Relaxed structures from a DFT study of interstitial C at the coincidence interface of RuAl(110) with Ti-terminated TiN(111)

They can include metastable forms and reference structures, such as a clean host or a free molecule. Learned potentials proposed many of the starting structures, and made any amorphous part.

A periodic cell (Al78CN63Ru78Ti84), relaxed in r2SCAN with the first 68 atoms held:
304
Lattice="-2.9827 8.4365 0 -17.8964 -4.2182 0 0.049 0.2962 22.4024" pbc="T T T"
N -12.57 -0.913 18.349
N -15.535 -0.338 18.343
N -14.607 4.693 18.337
N -14.542 -3.151 18.364
N -17.485 -2.55 18.403
N -9.612 -1.518 18.416
N -18.515 0.248 18.357
N -7.617 0.705 18.439
N -10.617 1.309 18.4
N -13.598 1.882 18.378
N -16.556 2.457 18.387
N -19.497 3.048 18.406
N -8.658 3.514 18.415
N -11.647 4.104 18.364
N -3.623 5.074 18.389
N -6.622 5.694 18.447
N -4.571 7.875 18.431
N -4.587 0.071 18.464
N -2.596 2.283 18.455
N -5.631 2.909 18.454
N -9.627 6.313 18.472
Ti -12.896 -2.577 19.523
Ti -15.791 -1.997 19.533
Ti -11.995 2.434 19.497
Ti -0.883 2.808 19.515
Ti -14.958 3.036 19.514
Ti -12.997 5.222 19.54
Ti -4.922 6.165 19.546
Ti -7.98 -0.923 19.558
Ti -10.929 -0.317 19.562
Ti -13.887 0.222 19.587
Ti -2.849 0.608 19.623
Ti -16.855 0.752 19.596
Ti -5.904 1.201 19.615
Ti -8.972 1.828 19.593
Ti -3.946 3.429 19.582
Ti -17.883 3.623 19.553
Ti -7.011 4.033 19.61
Ti -10.038 4.619 19.611
Ti -1.94 5.539 19.564
Ti -7.95 6.827 19.589
Ti -2.895 8.449 19.572
Ru -15.34 4.634 21.64
Ru -18.453 4.808 21.649
Ru -12.335 0.42 21.672
Ru -9.36 0.365 21.673
Ru -15.378 0.53 21.69
Ru -18.414 0.641 21.697
Ru -0.652 0.641 21.748
Ru -12.19 4.625 21.726
Ru -3.452 4.836 21.716
Ru -6.486 0.363 21.788
Ru -9.165 4.659 21.817
Ru -6.302 4.822 21.774
Al -10.859 -1.746 21.929
Al -13.932 -1.593 21.899
Al -17.003 -1.483 21.92
Ru -3.638 0.549 21.852
Al -13.752 2.548 21.922
Al -10.732 2.527 21.921
Al -16.845 2.63 21.941
Al -7.798 2.546 21.99
Al -4.996 2.647 22.024
Al -2.088 2.718 21.974
Al -19.919 2.755 21.967
Al -10.791 6.669 22.092
Al -4.99 6.977 22.1
Al -7.888 6.814 22.215
Al -16.952 -3.944 1.526
Ru -15.443 -1.871 1.53
Ru -12.418 -1.926 1.522
Al -13.903 0.195 1.488
Al -10.902 0.164 1.506
Al -16.931 0.253 1.502
Ru -15.392 2.316 1.535
Al -16.911 4.442 1.481
Al -13.882 4.387 1.498
Al -2.029 4.493 1.539
Ru -9.425 -1.954 1.599
Ru -18.441 -1.831 1.583
Al -7.953 0.182 1.599
Al -2.045 0.278 1.617
Ru -12.378 2.279 1.55
Ru -9.41 2.287 1.598
Ru -6.461 2.321 1.643
Ru -18.422 2.37 1.553
Ru -3.51 2.365 1.63
Al -10.879 4.373 1.596
Al -4.965 4.462 1.62
Ru -3.508 6.609 1.632
Al -5.015 0.228 1.673
Al -7.899 4.413 1.662
Ru -9.439 6.502 1.732
Ru -6.46 6.575 1.736
Al -13.912 -1.889 3.636
Ru -18.413 0.238 3.638
Ru -15.413 0.222 3.599
Ru -12.408 0.209 3.609
Al -16.905 2.337 3.643
Al -13.901 2.321 3.646
Ru -15.4 4.433 3.606
Ru -18.396 4.455 3.617
Al -16.912 -1.874 3.67
Al -10.926 -1.899 3.678
Ru -9.433 0.209 3.672
Ru -6.472 0.219 3.742
Ru -3.492 0.238 3.744
Ru -0.506 0.247 3.68
Al -10.916 2.32 3.702
Al -2.008 2.347 3.735
Al -19.89 2.353 3.703
Ru -12.419 4.421 3.66
Ru -9.434 4.428 3.732
Ru -3.482 4.46 3.705
Al -7.946 2.328 3.759
Al -4.976 2.341 3.776
Ru -6.45 4.447 3.751
Al -10.947 6.539 3.777
Al -7.953 6.553 3.832
Al -4.964 6.566 3.796
Ru -15.393 -1.892 5.743
Al -16.912 0.218 5.7
Al -13.912 0.228 5.667
Al -10.917 0.244 5.729
Ru -15.407 2.336 5.735
Al -16.884 4.443 5.708
Al -13.917 4.455 5.741
Ru -18.386 -1.897 5.804
Ru -12.409 -1.871 5.757
Ru -9.448 -1.862 5.835
Al -7.955 0.246 5.827
Al -1.981 0.227 5.817
Ru -18.387 2.328 5.766
Ru -12.429 2.354 5.772
Ru -9.444 2.363 5.844
Al -19.867 4.442 5.751
Al -1.984 4.434 5.784
Al -10.95 4.462 5.803
Ru -3.464 6.551 5.84
Al -4.973 0.237 5.86
Ru -3.478 2.335 5.875
Ru -6.464 2.351 5.891
Al -4.959 4.448 5.854
Al -7.958 4.462 5.854
Ru -9.457 6.573 5.895
Ru -6.458 6.561 5.895
Al -13.866 -1.875 7.823
Ru -15.397 0.207 7.76
Ru -12.422 0.282 7.774
Al -16.88 2.321 7.821
Al -13.969 2.371 7.837
Ru -18.342 4.424 7.839
Al -16.846 -1.912 7.857
Al -10.93 -1.834 7.909
Ru -18.37 0.19 7.87
Ru -0.454 0.194 7.902
Ru -9.457 0.299 7.909
Al -19.845 2.31 7.892
Al -10.985 2.41 7.911
Ru -15.405 4.467 7.851
Ru -12.458 4.496 7.908
Ru -3.448 0.223 7.966
Ru -6.464 0.273 7.983
Al -4.954 2.347 8.02
Al -1.946 2.304 7.965
Al -7.983 2.394 8.007
Ru -3.451 4.435 7.961
Ru -9.488 4.503 7.953
Ru -6.476 4.467 7.971
Al -4.948 6.538 7.978
Al -10.963 6.618 8.001
Al -7.961 6.587 8.016
Al -13.92 0.279 9.691
Al -16.799 0.068 9.793
Al -11.023 0.407 9.824
Al -19.732 4.54 9.835
Al -16.826 4.429 9.872
Al -14.033 4.523 9.917
Al -1.847 0.139 9.97
Al -4.902 0.22 10.013
Al -7.977 0.378 9.986
Al -1.915 4.302 9.963
Al -4.974 4.432 9.979
Al -11.091 4.548 9.988
Al -8.069 4.528 9.987
Ru -15.173 -1.894 10.064
Ru -12.351 -1.724 10.13
Ru -18.341 2.2 10.052
Ru -15.545 2.248 10.122
Ru -12.659 2.42 10.092
Ru -18.221 -1.95 10.151
Ru -9.477 -1.732 10.238
Ru -9.629 2.453 10.186
Ru -3.38 6.444 10.167
Ru -6.423 6.539 10.221
Ru -9.481 6.652 10.236
Ru -3.382 2.254 10.267
Ru -6.482 2.436 10.274
C -19.698 3.077 11.168
Ti -12.961 -2.591 12.294
Ti -15.997 -1.961 12.303
Ti -7.928 -1.066 12.347
Ti -13.904 0.228 12.317
Ti -16.929 0.871 12.349
Ti -11.804 2.436 12.302
Ti -14.846 3.028 12.301
Ti -17.965 3.633 12.33
Ti -12.872 5.226 12.318
Ti -4.99 6.286 12.333
Ti -7.946 6.829 12.328
Ti -10.883 -0.461 12.354
Ti -3.045 0.609 12.388
Ti -5.961 1.186 12.386
Ti -8.843 1.827 12.373
Ti -1.055 2.811 12.363
Ti -3.954 3.421 12.37
Ti -6.88 4.012 12.396
Ti -9.844 4.619 12.416
Ti -2.996 8.425 12.386
Ti -2 5.687 12.457
N -12.218 0.741 13.436
N -16.262 -3.654 13.499
N -11.243 -2.086 13.473
N -14.268 -1.453 13.451
N -17.272 -0.827 13.494
N -9.246 0.132 13.496
N -1.374 1.164 13.529
N -15.23 1.361 13.46
N -18.215 1.977 13.531
N -10.194 2.949 13.546
N -13.187 3.539 13.492
N -2.352 3.968 13.547
N -16.227 4.144 13.453
N -5.287 4.587 13.535
N -8.241 5.168 13.534
N -11.224 5.744 13.511
N -6.284 -0.475 13.563
N -4.315 1.757 13.552
N -7.234 2.356 13.572
N -3.325 6.795 13.582
N -6.297 7.384 13.571
Ti -13.546 1.863 14.65
Ti -14.573 -3.132 14.654
Ti -17.575 -2.521 14.696
Ti -9.577 -1.547 14.698
Ti -12.581 -0.931 14.666
Ti -15.574 -0.319 14.675
Ti -18.562 0.285 14.72
Ti -7.616 0.671 14.741
Ti -10.571 1.273 14.69
Ti -2.654 2.299 14.737
Ti -16.538 2.49 14.675
Ti -11.569 4.091 14.721
Ti -14.566 4.7 14.672
Ti -3.654 5.106 14.744
Ti -6.621 5.703 14.726
Ti -9.58 6.292 14.729
Ti -4.643 0.074 14.77
Ti -5.616 2.885 14.756
Ti -19.531 3.109 14.761
Ti -8.577 3.494 14.764
Ti -4.636 7.923 14.757
N -12.907 -2.605 15.908
N -15.883 -2.005 15.923
N -10.924 -0.392 15.932
N -13.904 0.207 15.908
N -16.88 0.807 15.929
N -11.916 2.412 15.93
N -14.898 3.013 15.911
N -17.871 3.624 15.937
N -12.911 5.233 15.934
N -7.936 -0.992 15.978
N -2.973 0.613 15.995
N -5.952 1.219 16.006
N -8.93 1.818 15.976
N -0.978 2.815 15.966
N -3.972 3.421 15.993
N -6.947 4.037 16
N -9.929 4.639 15.979
N -1.973 5.629 15.971
N -4.961 6.246 15.991
N -7.938 6.845 16.005
N -2.968 8.45 15.969
Ti -14.211 -1.463 17.149
Ti -13.267 3.557 17.146
Ti -11.244 -2.057 17.168
Ti -17.203 -0.875 17.175
Ti -6.284 -0.453 17.239
Ti -9.282 0.164 17.213
Ti -12.261 0.759 17.181
Ti -1.291 1.134 17.229
Ti -15.222 1.346 17.187
Ti -18.195 1.92 17.204
Ti -7.274 2.353 17.242
Ti -10.275 2.961 17.189
Ti -2.311 3.94 17.215
Ti -16.232 4.16 17.154
Ti -5.308 4.562 17.24
Ti -19.193 4.76 17.198
Ti -11.27 5.779 17.223
Ti -3.272 6.754 17.221
Ti -4.27 1.75 17.272
Ti -8.299 5.191 17.257
Ti -6.269 7.374 17.252

A periodic cell (Al78CN63Ru78Ti84), relaxed in r2SCAN with the first 68 atoms held:
304
Lattice="-2.9827 8.4365 0 -17.8964 -4.2182 0 0.049 0.2962 22.4024" pbc="T T T"
N -12.57 -0.913 18.349
N -15.535 -0.338 18.343
N -14.607 4.693 18.337
N -14.542 -3.151 18.364
N -17.485 -2.55 18.403
N -9.612 -1.518 18.416
N -18.515 0.248 18.357
N -7.617 0.705 18.439
N -10.617 1.309 18.4
N -13.598 1.882 18.378
N -16.556 2.457 18.387
N -19.497 3.048 18.406
N -8.658 3.514 18.415
N -11.647 4.104 18.364
N -3.623 5.074 18.389
N -6.622 5.694 18.447
N -4.571 7.875 18.431
N -4.587 0.071 18.464
N -2.596 2.283 18.455
N -5.631 2.909 18.454
N -9.627 6.313 18.472
Ti -12.896 -2.577 19.523
Ti -15.791 -1.997 19.533
Ti -11.995 2.434 19.497
Ti -0.883 2.808 19.515
Ti -14.958 3.036 19.514
Ti -12.997 5.222 19.54
Ti -4.922 6.165 19.546
Ti -7.98 -0.923 19.558
Ti -10.929 -0.317 19.562
Ti -13.887 0.222 19.587
Ti -2.849 0.608 19.623
Ti -16.855 0.752 19.596
Ti -5.904 1.201 19.615
Ti -8.972 1.828 19.593
Ti -3.946 3.429 19.582
Ti -17.883 3.623 19.553
Ti -7.011 4.033 19.61
Ti -10.038 4.619 19.611
Ti -1.94 5.539 19.564
Ti -7.95 6.827 19.589
Ti -2.895 8.449 19.572
Ru -15.34 4.634 21.64
Ru -18.453 4.808 21.649
Ru -12.335 0.42 21.672
Ru -9.36 0.365 21.673
Ru -15.378 0.53 21.69
Ru -18.414 0.641 21.697
Ru -0.652 0.641 21.748
Ru -12.19 4.625 21.726
Ru -3.452 4.836 21.716
Ru -6.486 0.363 21.788
Ru -9.165 4.659 21.817
Ru -6.302 4.822 21.774
Al -10.859 -1.746 21.929
Al -13.932 -1.593 21.899
Al -17.003 -1.483 21.92
Ru -3.638 0.549 21.852
Al -13.752 2.548 21.922
Al -10.732 2.527 21.921
Al -16.845 2.63 21.941
Al -7.798 2.546 21.99
Al -4.996 2.647 22.024
Al -2.088 2.718 21.974
Al -19.919 2.755 21.967
Al -10.791 6.669 22.092
Al -4.99 6.977 22.1
Al -7.888 6.814 22.215
Al -16.955 -3.947 1.532
Ru -15.449 -1.874 1.532
Ru -12.426 -1.931 1.525
Al -13.911 0.191 1.49
Al -10.908 0.159 1.505
Al -16.935 0.251 1.502
Ru -15.399 2.314 1.539
Al -16.92 4.439 1.488
Al -13.891 4.384 1.503
Al -2.035 4.49 1.538
Ru -9.43 -1.958 1.6
Ru -18.445 -1.834 1.585
Al -7.959 0.178 1.599
Al -2.047 0.274 1.622
Ru -12.386 2.276 1.553
Ru -9.417 2.282 1.597
Ru -6.466 2.317 1.642
Ru -18.427 2.368 1.557
Ru -3.513 2.361 1.63
Al -10.887 4.369 1.597
Al -4.969 4.459 1.618
Ru -3.511 6.607 1.635
Al -5.019 0.224 1.674
Al -7.907 4.409 1.657
Ru -9.443 6.498 1.732
Ru -6.463 6.572 1.737
Al -13.928 -1.895 3.644
Ru -18.421 0.234 3.635
Ru -15.427 0.218 3.602
Ru -12.419 0.202 3.608
Ru -18.408 4.449 3.632
Ru -15.417 4.426 3.618
Al -16.923 -1.88 3.676
Al -10.938 -1.908 3.679
Ru -9.446 0.201 3.67
Ru -6.481 0.212 3.742
Ru -3.497 0.234 3.75
Ru -0.513 0.243 3.692
Al -19.899 2.347 3.714
Al -16.919 2.333 3.653
Al -13.918 2.314 3.653
Al -10.927 2.314 3.703
Al -2.014 2.341 3.735
Ru -12.432 4.412 3.662
Ru -9.445 4.421 3.73
Ru -6.465 4.441 3.741
Ru -3.491 4.455 3.7
Al -7.959 2.32 3.757
Al -4.987 2.335 3.773
Al -10.959 6.531 3.776
Al -7.962 6.548 3.833
Al -4.97 6.562 3.803
Al -16.937 0.213 5.7
Al -13.924 0.218 5.662
Al -10.933 0.233 5.728
Al -16.911 4.436 5.736
Al -13.936 4.442 5.747
Ru -18.399 -1.905 5.811
Ru -15.417 -1.9 5.761
Ru -12.427 -1.885 5.761
Ru -9.465 -1.875 5.835
Al -7.974 0.233 5.821
Al -1.987 0.217 5.835
Ru -18.406 2.324 5.788
Ru -15.431 2.325 5.751
Ru -12.445 2.344 5.774
Ru -9.459 2.352 5.844
Al -19.883 4.43 5.779
Al -4.995 4.439 5.822
Al -1.985 4.428 5.774
Al -10.963 4.451 5.801
Al -4.987 0.228 5.861
Ru -6.484 2.339 5.886
Ru -3.492 2.325 5.869
Al -7.973 4.453 5.851
Ru -3.475 6.538 5.858
Ru -9.472 6.562 5.893
Ru -6.472 6.555 5.9
Ru -15.414 0.194 7.748
Al -13.886 -1.902 7.829
Ru -12.446 0.264 7.771
Al -13.98 2.358 7.841
Al -16.863 -1.941 7.888
Al -10.948 -1.851 7.909
Ru -18.39 0.166 7.861
Ru -0.464 0.192 7.941
Ru -9.476 0.285 7.906
Al -19.87 2.29 7.949
Al -16.919 2.305 7.868
Al -11.003 2.392 7.911
Ru -18.377 4.398 7.9
Ru -15.422 4.447 7.865
Ru -3.502 4.412 7.892
Ru -12.471 4.481 7.907
Ru -3.472 0.206 7.974
Ru -6.492 0.255 7.976
Al -4.987 2.322 8.012
Al -1.974 2.282 7.961
Al -8 2.383 8.007
Ru -9.506 4.486 7.953
Ru -6.491 4.457 7.966
Al -4.958 6.538 8
Al -10.984 6.602 8
Al -7.985 6.571 8.016
Al -13.943 0.25 9.693
Al -16.75 0.096 9.788
Al -11.046 0.386 9.818
Al -2.136 4.3 9.878
Al -19.769 4.382 9.948
Al -16.836 4.411 9.888
Al -14.033 4.517 9.922
Al -1.864 0.143 9.985
Al -4.954 0.194 10.007
Al -7.996 0.367 9.983
Al -4.993 4.443 9.969
Al -11.108 4.526 9.992
Al -8.086 4.51 9.986
Ru -18.254 -1.915 10.116
Ru -15.21 -1.927 10.067
Ru -12.375 -1.743 10.124
Ru -18.378 2.163 10.143
Ru -15.519 2.265 10.113
Ru -12.668 2.397 10.096
Ru -9.497 -1.744 10.24
Ru -9.648 2.43 10.186
Ru -6.461 6.533 10.222
Ru -3.432 6.473 10.205
Ru -9.51 6.629 10.239
Ru -3.442 2.212 10.266
Ru -6.498 2.43 10.274
C -18.417 0.248 11.062
Ti -12.948 -2.59 12.297
Ti -15.982 -2.012 12.308
Ti -13.89 0.228 12.328
Ti -11.795 2.433 12.302
Ti -14.824 3.015 12.31
Ti -17.889 3.634 12.33
Ti -12.861 5.225 12.323
Ti -1.962 5.67 12.331
Ti -4.972 6.298 12.316
Ti -7.947 6.831 12.327
Ti -7.923 -1.065 12.351
Ti -10.87 -0.46 12.353
Ti -3.062 0.616 12.382
Ti -16.944 0.879 12.379
Ti -5.956 1.195 12.391
Ti -8.839 1.831 12.373
Ti -1.041 2.887 12.368
Ti -3.978 3.421 12.376
Ti -6.879 4.016 12.395
Ti -9.84 4.619 12.416
Ti -3.069 8.464 12.411
N -12.206 0.738 13.44
N -11.234 -2.089 13.473
N -14.261 -1.454 13.453
N -17.248 -0.833 13.511
N -9.24 0.133 13.497
N -1.369 1.162 13.52
N -15.186 1.357 13.482
N -18.215 1.978 13.529
N -10.188 2.95 13.549
N -13.174 3.539 13.498
N -2.34 3.998 13.526
N -16.207 4.137 13.456
N -5.285 4.597 13.531
N -19.242 4.757 13.463
N -8.238 5.172 13.534
N -11.218 5.745 13.513
N -3.318 6.791 13.546
N -6.283 -0.471 13.564
N -4.31 1.764 13.558
N -7.23 2.36 13.576
N -6.3 7.39 13.571
Ti -14.586 -3.144 14.645
Ti -17.559 -2.541 14.699
Ti -9.572 -1.547 14.7
Ti -12.569 -0.935 14.671
Ti -15.55 -0.319 14.682
Ti -18.563 0.294 14.746
Ti -7.614 0.674 14.743
Ti -10.563 1.272 14.691
Ti -13.526 1.863 14.658
Ti -2.641 2.276 14.736
Ti -16.522 2.487 14.678
Ti -19.53 3.105 14.695
Ti -11.563 4.092 14.723
Ti -14.565 4.697 14.673
Ti -3.646 5.134 14.724
Ti -6.615 5.706 14.721
Ti -9.575 6.295 14.731
Ti -4.644 0.083 14.768
Ti -5.609 2.89 14.763
Ti -8.571 3.497 14.765
Ti -4.634 7.921 14.751
N -12.904 -2.608 15.907
N -15.881 -2.007 15.922
N -10.919 -0.392 15.934
N -13.895 0.204 15.911
N -16.874 0.806 15.932
N -11.906 2.414 15.936
N -14.891 3.012 15.915
N -17.874 3.621 15.93
N -12.908 5.234 15.936
N -7.933 -0.991 15.98
N -2.972 0.618 15.996
N -5.949 1.222 16.008
N -8.926 1.819 15.978
N -0.976 2.816 15.964
N -3.962 3.428 15.982
N -6.944 4.041 16
N -9.924 4.641 15.98
N -1.972 5.636 15.962
N -4.958 6.242 15.989
N -7.935 6.847 16.005
N -2.965 8.446 15.96
Ti -14.21 -1.47 17.146
Ti -13.264 3.557 17.149
Ti -11.239 -2.058 17.171
Ti -17.203 -0.878 17.171
Ti -6.281 -0.451 17.241
Ti -9.281 0.163 17.214
Ti -12.26 0.758 17.181
Ti -1.29 1.142 17.23
Ti -15.222 1.345 17.189
Ti -18.196 1.922 17.198
Ti -7.272 2.354 17.241
Ti -10.273 2.961 17.189
Ti -2.316 3.939 17.213
Ti -16.228 4.162 17.158
Ti -5.304 4.563 17.237
Ti -19.192 4.757 17.195
Ti -11.267 5.78 17.224
Ti -3.267 6.755 17.211
Ti -6.265 7.376 17.244
Ti -4.269 1.753 17.273
Ti -8.296 5.192 17.26

A periodic cell (Al78CN63Ru78Ti84), relaxed in r2SCAN with the first 68 atoms held:
304
Lattice="-2.9827 8.4365 0 -17.8964 -4.2182 0 0.049 0.2962 22.4024" pbc="T T T"
N -12.57 -0.913 18.349
N -15.535 -0.338 18.343
N -14.607 4.693 18.337
N -14.542 -3.151 18.364
N -17.485 -2.55 18.403
N -9.612 -1.518 18.416
N -18.515 0.248 18.357
N -7.617 0.705 18.439
N -10.617 1.309 18.4
N -13.598 1.882 18.378
N -16.556 2.457 18.387
N -19.497 3.048 18.406
N -8.658 3.514 18.415
N -11.647 4.104 18.364
N -3.623 5.074 18.389
N -6.622 5.694 18.447
N -4.571 7.875 18.431
N -4.587 0.071 18.464
N -2.596 2.283 18.455
N -5.631 2.909 18.454
N -9.627 6.313 18.472
Ti -12.896 -2.577 19.523
Ti -15.791 -1.997 19.533
Ti -11.995 2.434 19.497
Ti -0.883 2.808 19.515
Ti -14.958 3.036 19.514
Ti -12.997 5.222 19.54
Ti -4.922 6.165 19.546
Ti -7.98 -0.923 19.558
Ti -10.929 -0.317 19.562
Ti -13.887 0.222 19.587
Ti -2.849 0.608 19.623
Ti -16.855 0.752 19.596
Ti -5.904 1.201 19.615
Ti -8.972 1.828 19.593
Ti -3.946 3.429 19.582
Ti -17.883 3.623 19.553
Ti -7.011 4.033 19.61
Ti -10.038 4.619 19.611
Ti -1.94 5.539 19.564
Ti -7.95 6.827 19.589
Ti -2.895 8.449 19.572
Ru -15.34 4.634 21.64
Ru -18.453 4.808 21.649
Ru -12.335 0.42 21.672
Ru -9.36 0.365 21.673
Ru -15.378 0.53 21.69
Ru -18.414 0.641 21.697
Ru -0.652 0.641 21.748
Ru -12.19 4.625 21.726
Ru -3.452 4.836 21.716
Ru -6.486 0.363 21.788
Ru -9.165 4.659 21.817
Ru -6.302 4.822 21.774
Al -10.859 -1.746 21.929
Al -13.932 -1.593 21.899
Al -17.003 -1.483 21.92
Ru -3.638 0.549 21.852
Al -13.752 2.548 21.922
Al -10.732 2.527 21.921
Al -16.845 2.63 21.941
Al -7.798 2.546 21.99
Al -4.996 2.647 22.024
Al -2.088 2.718 21.974
Al -19.919 2.755 21.967
Al -10.791 6.669 22.092
Al -4.99 6.977 22.1
Al -7.888 6.814 22.215
Al -16.956 -3.969 1.533
Ru -12.429 -1.957 1.525
Ru -15.45 -1.899 1.533
Al -10.914 0.136 1.508
Al -16.939 0.229 1.504
Al -13.911 0.169 1.49
Ru -15.401 2.288 1.54
Al -16.92 4.416 1.488
Al -13.893 4.362 1.502
Al -2.034 4.467 1.542
Ru -9.434 -1.985 1.601
Ru -18.446 -1.86 1.587
Al -7.962 0.154 1.595
Al -2.05 0.251 1.621
Ru -18.43 2.343 1.559
Ru -12.389 2.251 1.553
Ru -9.419 2.257 1.596
Ru -6.467 2.291 1.642
Ru -3.515 2.337 1.63
Al -10.89 4.346 1.595
Al -4.974 4.435 1.617
Ru -3.512 6.58 1.636
Al -5.022 0.2 1.671
Al -7.908 4.387 1.659
Ru -9.445 6.472 1.731
Ru -6.464 6.546 1.737
Al -13.932 -1.946 3.646
Ru -18.424 0.186 3.642
Ru -15.43 0.168 3.604
Ru -12.431 0.154 3.614
Ru -18.41 4.399 3.632
Ru -15.42 4.378 3.618
Al -10.945 -1.955 3.68
Al -16.926 -1.931 3.678
Ru -9.449 0.155 3.666
Ru -6.485 0.168 3.737
Ru -3.504 0.188 3.746
Ru -0.518 0.194 3.689
Al -19.901 2.298 3.72
Al -16.921 2.283 3.656
Al -13.925 2.266 3.656
Al -10.934 2.264 3.7
Al -2.021 2.295 3.736
Ru -12.438 4.365 3.662
Ru -9.45 4.374 3.728
Ru -6.465 4.398 3.747
Ru -3.5 4.411 3.7
Al -7.961 2.277 3.755
Al -4.991 2.291 3.772
Al -10.96 6.483 3.772
Al -7.967 6.5 3.831
Al -4.975 6.515 3.805
Al -16.918 0.137 5.704
Al -13.953 0.148 5.682
Al -10.937 0.163 5.716
Al -16.911 4.36 5.736
Ru -18.412 -1.973 5.812
Ru -15.422 -1.977 5.761
Ru -12.437 -1.961 5.767
Ru -9.464 -1.943 5.827
Al -7.973 0.171 5.814
Al -2.002 0.153 5.825
Ru -18.406 2.241 5.798
Ru -15.441 2.257 5.759
Ru -12.455 2.27 5.773
Ru -9.465 2.287 5.836
Al -19.886 4.361 5.768
Al -13.94 4.372 5.751
Al -10.969 4.383 5.799
Al -7.982 4.389 5.846
Al -4.987 4.378 5.845
Al -2.02 4.36 5.768
Al -4.997 0.165 5.857
Ru -6.485 2.28 5.886
Ru -3.503 2.259 5.872
Ru -9.477 6.499 5.892
Ru -6.48 6.49 5.9
Ru -3.481 6.474 5.86
Al -13.891 -2.001 7.832
Ru -18.422 0.083 7.834
Ru -15.447 0.095 7.793
Ru -12.445 0.164 7.757
Al -13.987 2.242 7.847
Al -16.898 -2.042 7.882
Al -10.942 -1.955 7.888
Ru -0.482 0.078 7.912
Ru -9.479 0.203 7.883
Al -16.926 2.207 7.901
Al -11.009 2.302 7.898
Ru -18.377 4.318 7.883
Ru -15.426 4.331 7.887
Ru -3.485 4.329 7.941
Ru -12.475 4.384 7.907
Ru -3.485 0.129 7.969
Ru -6.496 0.186 7.976
Al -19.866 2.201 7.966
Al -1.986 2.192 7.966
Al -8.013 2.304 7.997
Al -4.993 2.255 8.02
Ru -9.514 4.406 7.951
Ru -6.51 4.38 7.965
Al -4.976 6.436 7.998
Al -10.985 6.518 7.995
Al -7.998 6.496 8.019
Al -13.872 0.083 9.691
Al -17.072 -0.057 9.801
Al -11.035 0.257 9.785
Al -19.768 4.239 9.922
Al -1.964 4.233 9.941
Al -16.828 4.304 9.904
Al -14.002 4.381 9.914
Ru -15.287 -2.02 10.002
Al -1.903 -0.008 9.979
Al -4.951 0.147 10.013
Al -8.018 0.292 9.965
Al -11.112 4.437 9.99
Al -8.109 4.421 9.993
Al -5.024 4.356 9.968
Ru -12.342 -1.9 10.091
Ru -12.654 2.264 10.092
Ru -18.302 -2.185 10.179
Ru -9.49 -1.827 10.229
Ru -15.518 2.011 10.183
Ru -18.381 2.147 10.195
Ru -9.677 2.331 10.175
Ru -3.438 6.336 10.208
Ru -6.486 6.452 10.221
Ru -9.517 6.556 10.248
Ru -3.425 2.189 10.262
Ru -6.538 2.348 10.265
C -15.49 -0.079 11.039
Ti -12.941 -2.571 12.307
Ti -15.987 -1.887 12.289
Ti -13.929 0.263 12.343
Ti -11.801 2.447 12.314
Ti -1.041 2.85 12.345
Ti -14.833 3.063 12.32
Ti -17.909 3.647 12.35
Ti -12.876 5.249 12.314
Ti -1.991 5.752 12.335
Ti -4.98 6.305 12.314
Ti -7.944 6.834 12.333
Ti -7.911 -1.058 12.358
Ti -10.865 -0.41 12.366
Ti -3.049 0.627 12.37
Ti -16.858 0.897 12.365
Ti -5.937 1.212 12.395
Ti -8.827 1.85 12.364
Ti -3.945 3.445 12.358
Ti -6.873 4.03 12.407
Ti -9.843 4.633 12.408
Ti -3.059 8.497 12.383
N -16.267 -3.625 13.447
N -11.236 -2.061 13.471
N -14.258 -1.42 13.465
N -17.26 -0.792 13.494
N -9.229 0.151 13.492
N -12.182 0.768 13.468
N -1.362 1.187 13.513
N -15.204 1.398 13.514
N -18.228 2.007 13.535
N -10.184 2.965 13.548
N -13.179 3.554 13.495
N -2.334 4.027 13.505
N -16.218 4.169 13.46
N -5.275 4.606 13.526
N -8.235 5.18 13.535
N -11.217 5.758 13.512
N -3.321 6.825 13.548
N -6.277 -0.46 13.559
N -4.296 1.78 13.551
N -7.22 2.371 13.579
N -6.296 7.4 13.567
Ti -14.59 -3.122 14.644
Ti -17.561 -2.509 14.691
Ti -9.57 -1.531 14.699
Ti -12.558 -0.913 14.683
Ti -15.569 -0.3 14.719
Ti -18.572 0.331 14.705
Ti -7.604 0.685 14.74
Ti -10.545 1.293 14.698
Ti -13.521 1.888 14.677
Ti -2.637 2.308 14.722
Ti -16.542 2.52 14.684
Ti -19.533 3.136 14.711
Ti -11.565 4.108 14.722
Ti -14.568 4.715 14.673
Ti -3.636 5.141 14.708
Ti -6.609 5.716 14.727
Ti -9.571 6.303 14.733
Ti -4.635 7.944 14.741
Ti -4.639 0.091 14.767
Ti -5.598 2.903 14.762
Ti -8.565 3.509 14.764
N -12.905 -2.593 15.909
N -15.884 -1.996 15.929
N -10.915 -0.382 15.935
N -13.896 0.219 15.919
N -16.884 0.822 15.935
N -11.904 2.427 15.937
N -14.894 3.028 15.92
N -17.88 3.639 15.933
N -12.907 5.244 15.935
N -7.93 -0.984 15.979
N -2.968 0.63 15.991
N -5.943 1.229 16.007
N -8.917 1.828 15.981
N -0.974 2.835 15.95
N -3.959 3.439 15.982
N -6.939 4.048 15.999
N -9.922 4.648 15.98
N -1.973 5.649 15.956
N -4.954 6.257 15.985
N -7.931 6.854 16.004
N -2.966 8.463 15.957
Ti -14.21 -1.46 17.148
Ti -11.236 -2.054 17.171
Ti -17.209 -0.872 17.171
Ti -6.28 -0.447 17.241
Ti -9.278 0.167 17.214
Ti -12.26 0.762 17.183
Ti -1.29 1.142 17.227
Ti -15.221 1.352 17.192
Ti -18.196 1.925 17.196
Ti -7.27 2.357 17.239
Ti -10.272 2.966 17.188
Ti -13.265 3.565 17.153
Ti -2.313 3.944 17.207
Ti -16.23 4.17 17.156
Ti -5.303 4.567 17.237
Ti -19.193 4.766 17.193
Ti -11.266 5.784 17.224
Ti -3.27 6.758 17.21
Ti -6.265 7.381 17.246
Ti -4.266 1.756 17.271
Ti -8.294 5.196 17.258
